Relaxed structures: Im-3m K(111) on R-3m Bi2Se3(0001)

1 cell of K(111) on 3 of Bi2Se3(0001), with [1-10] along [10-10]; the film is strained by −4.2% and −4.2% in the plane and +2.2% along its normal. The learned potential PET-MAD placed the film on the substrate, for up to three pairs of terminations. DFT then relaxed up to 6 Å on each side of the interface, with the rest of the substrate held and the rest of the film rigid, and the same atoms of each slab alone.

The interface (Bi18K8Se27), relaxed in r2SCAN+rVV10:
53
Lattice="0 7.1838 0 -6.2213 -3.5919 0 0 0 51.2" pbc="T T F"
Se -6.213 -3.585 6.596
Se -4.139 0.007 6.596
Se -2.066 3.599 6.596
Bi -4.141 -2.388 8.135
Bi -6.215 1.204 8.135
Bi -2.067 1.204 8.135
Se -6.216 -1.194 10.071
Se -2.069 -1.194 10.071
Se -4.143 2.398 10.071
Bi -4.148 0 11.991
Bi 0 0 11.991
Bi -2.074 3.592 11.991
Se -4.148 -2.395 13.549
Se -2.074 1.197 13.549
Se 0 4.789 13.549
Se -2.074 -1.197 16.296
Se -4.148 2.395 16.296
Se 0 2.395 16.296
Bi -4.148 0 17.855
Bi 0 0 17.855
Bi -2.074 3.592 17.855
Se -4.148 -2.395 19.79
Se -2.074 1.197 19.79
Se 0 4.789 19.79
Bi -2.074 -1.197 21.726
Bi -4.148 2.395 21.726
Bi 0 2.395 21.726
Se -4.148 0 23.284
Se 0 0 23.284
Se -2.074 3.592 23.284
Se -4.148 -2.395 26.031
Se -2.074 1.197 26.031
Se 0 4.789 26.031
Bi -2.074 -1.197 27.59
Bi -4.148 2.395 27.59
Bi 0 2.395 27.59
Se -4.152 -0.006 29.654
Se -0.007 -0.001 29.661
Se -2.088 3.59 29.655
Bi -4.159 -2.397 31.426
Bi -2.086 1.192 31.422
Bi -0.011 4.776 31.426
Se -4.174 2.395 33.116
Se -0.017 2.371 33.125
Se -2.057 5.982 33.118
K -4.134 -0.02 35.248
K -2.12 3.589 35.29
K 0 0.009 35.414
K -6.108 0.391 38.934
K -4.058 4.034 40.052
K -1.981 0.442 41.748
K -6.113 0.451 43.098
K -4.029 4.05 44.604

The strained slab of Im-3m K(111) alone (K8), relaxed in r2SCAN+rVV10:
8
Lattice="0 7.1838 0 -6.2213 -3.5919 0 0 0 24" pbc="T T F"
K -6.104 0.454 6.697
K -4.045 4.035 8.174
K -1.98 0.441 9.562
K -6.13 0.441 11.239
K -4.058 4.034 12.752
K -1.981 0.442 14.448
K -6.113 0.451 15.798
K -4.029 4.05 17.303
